Relaxed structures from a DFT study of B on C's site at the Si core of the Frank partial of vacancy type in SiC (P63mc)

They can include metastable forms and reference structures, such as a clean host or a free molecule. Learned potentials proposed many of the starting structures, and made any amorphous part.

The defect in the perfect supercell (BC383Si384, charge -1), relaxed in r2SCAN:
768
Lattice="15.992 -20.1532 0 15.992 20.1532 0 0 0 12.3107" pbc="T T T"
Si 17.766 -17.637 0.005
C 17.769 -15.735 0
Si 15.991 -15.117 -0.001
C 10.661 -13.227 0
C 15.992 -13.224 0
C 21.325 -13.224 -0.001
Si 14.215 -12.596 0
Si 19.546 -12.597 0
C 8.884 -10.702 0
C 14.215 -10.7 0
C 19.546 -10.7 0
Si 10.661 -10.078 0
Si 15.992 -10.078 0
Si 21.323 -10.078 0
C 10.662 -8.189 0
C 15.992 -8.188 0
C 21.323 -8.189 0
Si 7.107 -7.559 0
Si 12.438 -7.558 0
Si 17.769 -7.559 0
Si 23.1 -7.559 0
C 7.11 -5.666 0
C 12.439 -5.664 0
C 17.769 -5.663 0
C 23.099 -5.664 0.001
Si 5.331 -5.04 0.002
Si 10.662 -5.04 0
Si 15.992 -5.04 0
Si 21.324 -5.04 0.001
Si 26.656 -5.039 0
C 5.335 -3.154 0
C 10.664 -3.152 0
C 15.993 -3.151 0
C 21.322 -3.152 0.001
C 26.653 -3.151 0
Si 3.552 -2.517 0.008
Si 8.885 -2.52 0
Si 14.216 -2.521 0
Si 19.547 -2.521 0.001
Si 24.878 -2.52 0
C 8.889 -0.626 0
C 14.217 -0.626 0
C 19.545 -0.626 0.001
C 24.874 -0.626 0
Si 10.663 -0.002 0
Si 15.993 -0.002 0.001
Si 21.323 -0.002 0.001
Si 26.654 -0.003 0
C 5.338 1.89 0
C 10.664 1.887 0
C 15.993 1.886 0
C 21.322 1.886 0.001
C 26.652 1.887 0
Si 7.109 2.518 -0.001
Si 12.439 2.517 0
Si 17.769 2.517 0.001
Si 23.1 2.517 0.001
Si 28.434 2.516 0.001
C 7.111 4.414 0
C 12.44 4.412 0
C 17.769 4.411 0
C 23.099 4.412 0.001
C 28.43 4.414 0
Si 5.332 5.039 0
Si 10.662 5.036 0
Si 15.992 5.035 0
Si 21.323 5.036 0
Si 26.655 5.036 0
C 10.662 6.924 0
C 15.992 6.923 0
C 21.323 6.924 0
Si 8.885 7.556 0
Si 14.215 7.555 0
Si 19.546 7.555 0
Si 24.877 7.556 0
C 14.215 9.448 0
C 19.546 9.448 0
C 8.885 9.451 0
Si 10.662 10.075 0
Si 15.992 10.073 0
Si 21.323 10.074 0
C 10.661 11.962 0
C 15.992 11.958 -0.001
C 21.324 11.959 -0.001
Si 12.439 12.595 0
Si 17.769 12.593 0
C 12.438 14.488 0
C 17.769 14.481 0
Si 15.109 -17.637 1.539
C 15.102 -15.734 1.539
Si 13.329 -15.117 1.539
Si 18.659 -15.118 1.539
C 13.326 -13.225 1.539
C 18.659 -13.225 1.539
Si 11.55 -12.597 1.539
Si 16.881 -12.597 1.539
C 11.549 -10.701 1.539
C 16.881 -10.7 1.539
C 22.212 -10.701 1.539
Si 7.996 -10.079 1.539
Si 13.327 -10.078 1.539
Si 18.658 -10.078 1.539
C 7.997 -8.191 1.539
C 13.327 -8.189 1.539
C 18.658 -8.189 1.539
C 23.988 -8.19 1.539
Si 9.773 -7.558 1.539
Si 15.104 -7.558 1.539
Si 20.435 -7.559 1.539
Si 25.766 -7.558 1.539
C 9.774 -5.664 1.539
C 15.104 -5.663 1.539
C 20.434 -5.664 1.539
C 25.765 -5.664 1.539
Si 7.996 -5.04 1.539
Si 13.327 -5.04 1.539
Si 18.658 -5.04 1.539
Si 23.99 -5.04 1.539
C 2.681 -3.183 1.539
C 7.999 -3.152 1.539
C 13.328 -3.151 1.539
C 18.658 -3.152 1.539
C 23.988 -3.152 1.539
C 29.32 -3.151 1.539
Si 6.219 -2.52 1.539
Si 11.55 -2.521 1.539
Si 16.881 -2.521 1.539
Si 22.212 -2.521 1.539
Si 27.547 -2.519 1.539
B 0.889 -0.622 1.539
C 6.228 -0.625 1.539
C 11.553 -0.626 1.539
C 16.881 -0.626 1.539
C 22.21 -0.626 1.539
C 27.538 -0.625 1.539
Si 2.685 0.01 1.539
Si 7.998 -0.002 1.539
Si 13.328 -0.002 1.539
Si 18.658 -0.002 1.539
Si 23.988 -0.002 1.539
Si 29.327 -0.008 1.539
C 2.687 1.916 1.539
C 8 1.888 1.539
C 13.328 1.886 1.539
C 18.658 1.886 1.539
C 23.987 1.887 1.539
C 29.319 1.887 1.539
Si 4.447 2.528 1.539
Si 9.774 2.517 1.539
Si 15.104 2.517 1.539
Si 20.435 2.517 1.539
Si 25.767 2.517 1.539
C 4.451 4.424 1.539
C 9.775 4.413 1.539
C 15.104 4.411 1.539
C 20.434 4.412 1.539
C 25.765 4.413 1.539
Si 7.997 5.036 1.539
Si 13.327 5.035 1.539
Si 18.658 5.036 1.539
Si 23.989 5.036 1.539
C 7.997 6.926 1.539
C 13.327 6.923 1.539
C 18.658 6.923 1.539
C 23.988 6.925 1.539
Si 6.219 7.557 1.539
Si 11.55 7.555 1.539
Si 16.881 7.555 1.539
Si 22.212 7.555 1.539
C 11.55 9.449 1.539
C 16.881 9.447 1.539
C 22.211 9.449 1.539
Si 7.996 10.075 1.539
Si 13.327 10.073 1.539
Si 18.658 10.073 1.539
C 13.326 11.959 1.539
C 18.659 11.958 1.539
Si 15.104 12.592 1.539
Si 20.437 12.591 1.539
C 15.102 14.48 1.539
C 20.442 14.477 1.539
Si 13.331 15.116 1.539
Si 18.663 15.106 1.539
Si 16.88 17.612 1.539
Si 15.983 -20.143 3.093
C 15.981 -18.237 3.095
Si 17.766 -17.637 3.073
C 17.769 -15.735 3.079
Si 15.991 -15.117 3.079
C 10.661 -13.227 3.078
C 15.992 -13.224 3.078
C 21.325 -13.224 3.079
Si 14.215 -12.596 3.078
Si 19.546 -12.597 3.078
C 8.884 -10.702 3.078
C 14.215 -10.7 3.078
C 19.546 -10.7 3.078
Si 10.661 -10.078 3.078
Si 15.992 -10.078 3.078
Si 21.323 -10.078 3.078
C 10.662 -8.189 3.078
C 15.992 -8.188 3.078
C 21.323 -8.189 3.078
Si 7.107 -7.559 3.078
Si 12.438 -7.558 3.078
Si 17.769 -7.559 3.078
Si 23.1 -7.559 3.078
C 7.11 -5.666 3.079
C 12.439 -5.664 3.078
C 17.769 -5.663 3.078
C 23.099 -5.664 3.078
Si 5.331 -5.04 3.077
Si 10.662 -5.04 3.078
Si 15.992 -5.04 3.078
Si 21.324 -5.04 3.078
Si 26.656 -5.039 3.078
C 5.335 -3.154 3.078
C 10.664 -3.152 3.078
C 15.993 -3.151 3.078
C 21.322 -3.152 3.078
C 26.653 -3.151 3.078
Si 3.552 -2.517 3.07
Si 8.885 -2.52 3.078
Si 14.216 -2.521 3.078
Si 19.547 -2.521 3.078
Si 24.878 -2.52 3.078
C 3.585 -0.624 3.089
C 8.889 -0.626 3.079
C 14.217 -0.626 3.078
C 19.545 -0.626 3.078
C 24.874 -0.626 3.078
C 30.181 -0.624 3.098
Si 5.339 -0.003 3.083
Si 10.663 -0.002 3.078
Si 15.993 -0.002 3.078
Si 21.323 -0.002 3.078
Si 26.654 -0.003 3.078
C 5.338 1.89 3.079
C 10.664 1.887 3.078
C 15.993 1.886 3.078
C 21.322 1.886 3.078
C 26.652 1.887 3.078
Si 7.109 2.518 3.079
Si 12.439 2.517 3.078
Si 17.769 2.517 3.078
Si 23.1 2.517 3.078
Si 28.434 2.516 3.078
C 7.111 4.415 3.079
C 12.44 4.412 3.078
C 17.769 4.411 3.078
C 23.099 4.412 3.078
C 28.43 4.414 3.078
Si 5.332 5.039 3.078
Si 10.662 5.036 3.078
Si 15.992 5.035 3.078
Si 21.323 5.036 3.078
Si 26.655 5.036 3.078
C 10.662 6.924 3.078
C 15.992 6.923 3.078
C 21.323 6.924 3.078
Si 8.885 7.556 3.078
Si 14.215 7.555 3.078
Si 19.546 7.555 3.078
Si 24.877 7.556 3.078
C 14.215 9.448 3.078
C 19.546 9.448 3.078
C 8.885 9.451 3.078
Si 10.662 10.075 3.078
Si 15.992 10.073 3.078
Si 21.323 10.074 3.079
C 10.661 11.962 3.078
C 15.992 11.958 3.079
C 21.324 11.959 3.079
Si 12.439 12.595 3.078
Si 17.769 12.593 3.078
C 12.438 14.488 3.078
C 17.769 14.481 3.079
Si 15.988 15.105 3.084
C 15.984 16.97 3.091
Si 14.222 17.636 3.081
Si 15.101 -17.625 4.62
C 15.099 -15.728 4.623
Si 13.325 -15.114 4.618
Si 18.656 -15.118 4.615
C 13.325 -13.223 4.617
C 18.658 -13.226 4.617
Si 11.549 -12.596 4.617
Si 16.881 -12.596 4.617
C 11.549 -10.7 4.617
C 16.881 -10.7 4.617
C 22.212 -10.701 4.617
Si 7.996 -10.078 4.617
Si 13.327 -10.078 4.617
Si 18.658 -10.078 4.617
C 7.997 -8.19 4.617
C 13.327 -8.188 4.617
C 18.658 -8.189 4.617
C 23.988 -8.19 4.617
Si 9.773 -7.558 4.617
Si 15.104 -7.558 4.617
Si 20.435 -7.559 4.617
Si 25.766 -7.558 4.617
C 9.774 -5.664 4.617
C 15.104 -5.663 4.617
C 20.434 -5.664 4.617
C 25.764 -5.665 4.617
Si 7.996 -5.04 4.617
Si 13.327 -5.04 4.617
Si 18.658 -5.04 4.617
Si 23.989 -5.04 4.617
C 2.664 -3.151 4.615
C 7.999 -3.152 4.617
C 13.328 -3.151 4.617
C 18.658 -3.152 4.617
C 23.987 -3.152 4.617
C 29.315 -3.154 4.619
Si 6.219 -2.519 4.616
Si 11.55 -2.521 4.617
Si 16.881 -2.521 4.617
Si 22.212 -2.521 4.617
Si 27.543 -2.52 4.618
C 0.883 -0.624 4.644
C 6.232 -0.625 4.622
C 11.553 -0.626 4.617
C 16.881 -0.626 4.617
C 22.209 -0.626 4.617
C 27.529 -0.625 4.623
Si 2.661 -0.008 4.609
Si 8.001 -0.002 4.619
Si 13.328 -0.002 4.617
Si 18.658 -0.002 4.617
Si 23.988 -0.002 4.617
Si 29.31 -0.003 4.62
C 2.665 1.887 4.615
C 8 1.887 4.618
C 13.328 1.886 4.617
C 18.657 1.886 4.617
C 23.987 1.887 4.617
C 29.314 1.891 4.621
Si 4.44 2.515 4.614
Si 9.774 2.517 4.617
Si 15.104 2.517 4.617
Si 20.435 2.517 4.617
Si 25.766 2.517 4.617
C 4.443 4.414 4.616
C 9.775 4.413 4.617
C 15.104 4.411 4.617
C 20.434 4.412 4.617
C 25.764 4.413 4.617
Si 7.996 5.036 4.617
Si 13.327 5.035 4.617
Si 18.658 5.036 4.617
Si 23.989 5.036 4.617
C 7.997 6.926 4.617
C 13.327 6.923 4.617
C 18.658 6.923 4.617
C 23.988 6.925 4.617
Si 6.219 7.557 4.617
Si 11.55 7.555 4.617
Si 16.881 7.555 4.617
Si 22.212 7.556 4.617
C 11.549 9.449 4.617
C 16.881 9.448 4.617
C 22.212 9.449 4.617
Si 7.996 10.075 4.617
Si 13.326 10.073 4.617
Si 18.658 10.074 4.617
C 13.325 11.959 4.617
C 18.658 11.96 4.617
Si 15.102 12.59 4.619
Si 20.433 12.595 4.617
C 15.099 14.476 4.622
C 20.434 14.488 4.616
Si 13.328 15.113 4.618
Si 18.655 15.117 4.614
Si 16.873 17.636 4.611
C 15.988 -18.262 6.158
Si 17.767 -17.638 6.153
C 17.768 -15.739 6.155
Si 15.991 -15.114 6.157
C 10.66 -13.226 6.156
C 15.993 -13.223 6.157
C 21.323 -13.227 6.156
Si 14.215 -12.596 6.156
Si 19.546 -12.597 6.156
C 8.884 -10.702 6.156
C 14.215 -10.7 6.156
C 19.546 -10.701 6.156
Si 10.661 -10.078 6.156
Si 15.993 -10.078 6.156
Si 21.323 -10.078 6.156
C 10.662 -8.189 6.156
C 15.992 -8.188 6.156
C 21.323 -8.189 6.156
Si 7.107 -7.558 6.156
Si 12.438 -7.558 6.156
Si 17.769 -7.558 6.156
Si 23.1 -7.559 6.156
C 7.108 -5.664 6.156
C 12.439 -5.663 6.156
C 17.769 -5.663 6.156
C 23.099 -5.664 6.155
Si 5.329 -5.038 6.155
Si 10.662 -5.04 6.156
Si 15.993 -5.04 6.156
Si 21.323 -5.04 6.155
Si 26.654 -5.04 6.156
C 5.331 -3.151 6.155
C 10.664 -3.152 6.156
C 15.993 -3.151 6.156
C 21.322 -3.152 6.155
C 26.65 -3.153 6.156
Si 3.55 -2.518 6.153
Si 8.885 -2.52 6.156
Si 14.216 -2.521 6.156
Si 19.546 -2.521 6.155
Si 24.876 -2.52 6.156
C 3.556 -0.624 6.156
C 8.891 -0.626 6.157
C 14.217 -0.626 6.156
C 19.545 -0.626 6.155
C 24.87 -0.626 6.157
C 30.202 -0.625 6.159
Si 0 -0.003 6.16
Si 5.33 -0.004 6.155
Si 10.664 -0.002 6.157
Si 15.993 -0.002 6.156
Si 21.322 -0.002 6.155
Si 26.648 -0.002 6.157
C 5.332 1.887 6.155
C 10.664 1.887 6.156
C 15.993 1.886 6.156
C 21.322 1.886 6.155
C 26.649 1.888 6.157
Si 7.106 2.516 6.155
Si 12.439 2.517 6.156
Si 17.77 2.517 6.156
Si 23.099 2.517 6.155
Si 28.429 2.519 6.156
C 7.108 4.413 6.156
C 12.44 4.412 6.156
C 17.769 4.411 6.156
C 23.099 4.413 6.155
C 28.427 4.416 6.157
Si 5.329 5.035 6.155
Si 10.662 5.035 6.156
Si 15.993 5.035 6.156
Si 21.323 5.036 6.156
Si 26.653 5.037 6.156
C 10.662 6.924 6.156
C 15.992 6.923 6.156
C 21.323 6.924 6.156
Si 8.884 7.556 6.156
Si 14.215 7.555 6.156
Si 19.546 7.555 6.156
Si 24.877 7.557 6.156
C 14.215 9.448 6.156
C 19.546 9.449 6.156
C 8.885 9.45 6.156
Si 10.662 10.074 6.156
Si 15.993 10.073 6.156
Si 21.323 10.075 6.156
C 10.661 11.962 6.156
C 15.993 11.958 6.157
C 21.323 11.963 6.156
Si 12.438 12.594 6.156
Si 17.769 12.595 6.155
C 12.436 14.486 6.156
C 17.768 14.488 6.155
Si 15.989 15.113 6.155
C 15.989 16.998 6.157
Si 14.214 17.633 6.155
Si 15.103 -17.634 7.695
C 15.101 -15.736 7.695
Si 13.326 -15.116 7.695
Si 18.655 -15.119 7.694
C 13.326 -13.225 7.695
C 18.658 -13.227 7.695
Si 11.55 -12.596 7.695
Si 16.881 -12.595 7.695
C 11.55 -10.701 7.695
C 16.881 -10.699 7.695
C 22.212 -10.702 7.695
Si 7.996 -10.078 7.695
Si 13.327 -10.078 7.695
Si 18.658 -10.078 7.695
C 7.996 -8.19 7.695
C 13.327 -8.188 7.695
C 18.658 -8.188 7.695
C 23.988 -8.19 7.695
Si 9.772 -7.558 7.695
Si 15.104 -7.558 7.695
Si 20.435 -7.558 7.695
Si 25.765 -7.559 7.695
C 9.774 -5.664 7.695
C 15.104 -5.663 7.695
C 20.434 -5.663 7.695
C 25.763 -5.665 7.695
Si 7.995 -5.039 7.694
Si 13.327 -5.04 7.695
Si 18.658 -5.04 7.695
Si 23.988 -5.04 7.695
C 2.664 -3.151 7.694
C 7.997 -3.151 7.694
C 13.329 -3.152 7.695
C 18.658 -3.151 7.695
C 23.986 -3.152 7.695
C 29.315 -3.153 7.694
Si 6.217 -2.519 7.694
Si 11.551 -2.521 7.695
Si 16.881 -2.521 7.695
Si 22.211 -2.521 7.695
Si 27.541 -2.52 7.695
C 0.886 -0.624 7.695
C 6.222 -0.625 7.694
C 11.554 -0.626 7.695
C 16.881 -0.626 7.695
C 22.207 -0.626 7.695
C 27.536 -0.625 7.695
Si 2.663 -0.004 7.694
Si 7.997 -0.003 7.695
Si 13.329 -0.002 7.695
Si 18.658 -0.002 7.695
Si 23.984 -0.002 7.695
Si 29.317 -0.002 7.694
C 2.664 1.887 7.694
C 7.998 1.887 7.695
C 13.329 1.886 7.695
C 18.657 1.886 7.695
C 23.985 1.887 7.695
C 29.315 1.89 7.695
Si 4.44 2.515 7.694
Si 9.773 2.517 7.695
Si 15.105 2.517 7.695
Si 20.435 2.517 7.695
Si 25.763 2.518 7.695
C 4.442 4.413 7.694
C 9.774 4.412 7.695
C 15.105 4.411 7.695
C 20.434 4.412 7.695
C 25.762 4.414 7.695
Si 7.995 5.035 7.695
Si 13.327 5.036 7.695
Si 18.658 5.035 7.695
Si 23.988 5.036 7.695
C 7.997 6.925 7.695
C 13.327 6.923 7.695
C 18.658 6.923 7.695
C 23.987 6.925 7.695
Si 6.219 7.555 7.695
Si 11.55 7.555 7.695
Si 16.881 7.555 7.695
Si 22.211 7.556 7.695
C 11.55 9.449 7.695
C 16.881 9.447 7.695
C 22.211 9.45 7.695
Si 7.996 10.074 7.695
Si 13.327 10.074 7.695
Si 18.658 10.075 7.695
C 13.326 11.96 7.695
C 18.658 11.962 7.694
Si 15.104 12.594 7.695
Si 20.433 12.596 7.694
C 15.102 14.485 7.695
C 20.434 14.489 7.694
Si 13.326 15.113 7.695
Si 18.655 15.116 7.694
Si 16.876 17.635 7.694
C 15.988 -18.262 9.231
Si 17.767 -17.638 9.236
C 17.768 -15.739 9.233
Si 15.991 -15.114 9.232
C 10.66 -13.226 9.233
C 15.993 -13.223 9.232
C 21.323 -13.227 9.233
Si 14.215 -12.596 9.233
Si 19.546 -12.597 9.233
C 8.884 -10.702 9.233
C 14.215 -10.7 9.233
C 19.546 -10.701 9.233
Si 10.661 -10.078 9.233
Si 15.993 -10.078 9.233
Si 21.323 -10.078 9.233
C 10.662 -8.189 9.233
C 15.992 -8.188 9.233
C 21.323 -8.189 9.233
Si 7.107 -7.558 9.233
Si 12.438 -7.558 9.233
Si 17.769 -7.558 9.233
Si 23.1 -7.559 9.233
C 7.108 -5.664 9.233
C 12.439 -5.663 9.233
C 17.769 -5.663 9.233
C 23.099 -5.664 9.234
Si 5.329 -5.038 9.234
Si 10.662 -5.04 9.233
Si 15.993 -5.04 9.233
Si 21.323 -5.04 9.233
Si 26.654 -5.04 9.233
C 5.331 -3.151 9.234
C 10.664 -3.152 9.233
C 15.993 -3.151 9.233
C 21.322 -3.152 9.234
C 26.65 -3.153 9.233
Si 3.55 -2.518 9.236
Si 8.885 -2.52 9.233
Si 14.216 -2.521 9.233
Si 19.546 -2.521 9.234
Si 24.876 -2.52 9.233
C 3.556 -0.624 9.233
C 8.891 -0.626 9.231
C 14.217 -0.626 9.233
C 19.545 -0.626 9.234
C 24.87 -0.626 9.232
C 30.202 -0.625 9.23
Si 0 -0.003 9.229
Si 5.33 -0.004 9.234
Si 10.664 -0.002 9.232
Si 15.993 -0.002 9.233
Si 21.322 -0.002 9.234
Si 26.648 -0.002 9.232
C 5.332 1.887 9.234
C 10.664 1.887 9.233
C 15.993 1.886 9.233
C 21.322 1.886 9.234
C 26.649 1.888 9.232
Si 7.106 2.516 9.234
Si 12.439 2.517 9.233
Si 17.77 2.517 9.233
Si 23.099 2.517 9.234
Si 28.429 2.519 9.233
C 7.108 4.413 9.233
C 12.44 4.412 9.233
C 17.769 4.411 9.233
C 23.099 4.413 9.234
C 28.427 4.416 9.232
Si 5.329 5.035 9.234
Si 10.662 5.036 9.233
Si 15.993 5.035 9.233
Si 21.323 5.036 9.233
Si 26.653 5.037 9.233
C 10.662 6.924 9.233
C 15.992 6.923 9.233
C 21.323 6.924 9.233
Si 8.885 7.556 9.233
Si 14.215 7.555 9.233
Si 19.546 7.555 9.233
Si 24.877 7.557 9.233
C 14.215 9.448 9.233
C 19.546 9.449 9.233
C 8.885 9.45 9.233
Si 10.662 10.074 9.233
Si 15.993 10.073 9.233
Si 21.323 10.075 9.233
C 10.661 11.962 9.233
C 15.993 11.958 9.232
C 21.323 11.963 9.233
Si 12.438 12.594 9.233
Si 17.769 12.595 9.234
C 12.436 14.486 9.233
C 17.768 14.488 9.233
Si 15.989 15.113 9.234
C 15.989 16.998 9.232
Si 14.214 17.633 9.233
C 0.883 -0.624 10.745
Si 15.101 -17.625 10.769
C 15.099 -15.728 10.766
Si 13.325 -15.114 10.771
Si 18.656 -15.118 10.773
C 13.325 -13.223 10.772
C 18.658 -13.226 10.772
Si 11.549 -12.596 10.772
Si 16.881 -12.596 10.772
C 11.549 -10.7 10.772
C 16.881 -10.7 10.772
C 22.212 -10.701 10.772
Si 7.996 -10.078 10.772
Si 13.327 -10.078 10.772
Si 18.658 -10.078 10.772
C 7.997 -8.19 10.772
C 13.327 -8.188 10.772
C 18.658 -8.189 10.772
C 23.988 -8.19 10.772
Si 9.773 -7.558 10.772
Si 15.104 -7.558 10.772
Si 20.435 -7.559 10.772
Si 25.766 -7.558 10.772
C 9.774 -5.664 10.772
C 15.104 -5.663 10.772
C 20.434 -5.664 10.772
C 25.764 -5.665 10.772
Si 7.996 -5.04 10.772
Si 13.327 -5.04 10.772
Si 18.658 -5.04 10.772
Si 23.989 -5.04 10.772
C 2.664 -3.151 10.774
C 7.999 -3.152 10.771
C 13.328 -3.151 10.772
C 18.658 -3.152 10.772
C 23.987 -3.152 10.772
C 29.315 -3.154 10.77
Si 6.219 -2.519 10.773
Si 11.55 -2.521 10.772
Si 16.881 -2.521 10.772
Si 22.212 -2.521 10.772
Si 27.543 -2.52 10.771
C 6.232 -0.625 10.767
C 11.553 -0.626 10.772
C 16.881 -0.626 10.772
C 22.209 -0.626 10.772
C 27.529 -0.625 10.766
Si 2.661 -0.008 10.78
Si 8.001 -0.002 10.77
Si 13.328 -0.002 10.772
Si 18.658 -0.002 10.773
Si 23.988 -0.002 10.772
Si 29.31 -0.003 10.768
C 2.665 1.887 10.774
C 8 1.887 10.771
C 13.328 1.886 10.772
C 18.657 1.886 10.772
C 23.987 1.887 10.772
C 29.314 1.891 10.768
Si 4.44 2.515 10.775
Si 9.774 2.517 10.772
Si 15.104 2.517 10.772
Si 20.435 2.517 10.772
Si 25.766 2.517 10.773
C 4.443 4.414 10.773
C 9.775 4.413 10.772
C 15.104 4.411 10.772
C 20.434 4.412 10.772
C 25.764 4.413 10.772
Si 7.996 5.036 10.772
Si 13.327 5.035 10.772
Si 18.658 5.036 10.772
Si 23.989 5.036 10.772
C 7.997 6.926 10.772
C 13.327 6.923 10.772
C 18.658 6.923 10.772
C 23.988 6.925 10.772
Si 6.219 7.557 10.771
Si 11.55 7.555 10.772
Si 16.881 7.555 10.772
Si 22.212 7.556 10.772
C 11.549 9.449 10.772
C 16.881 9.448 10.772
C 22.212 9.449 10.771
Si 7.996 10.075 10.772
Si 13.326 10.073 10.772
Si 18.658 10.074 10.772
C 13.325 11.959 10.772
C 18.658 11.96 10.771
Si 15.102 12.59 10.77
Si 20.433 12.595 10.772
C 15.099 14.476 10.767
C 20.434 14.488 10.773
Si 13.328 15.113 10.771
Si 18.655 15.117 10.775
Si 16.873 17.636 10.778
Si 15.983 -20.143 12.296
C 15.981 -18.237 12.293
C 3.585 -0.624 12.3
C 30.181 -0.624 12.291
Si 5.339 -0.003 12.306
Si 15.988 15.105 12.305
C 15.984 16.97 12.298
Si 14.222 17.636 12.308
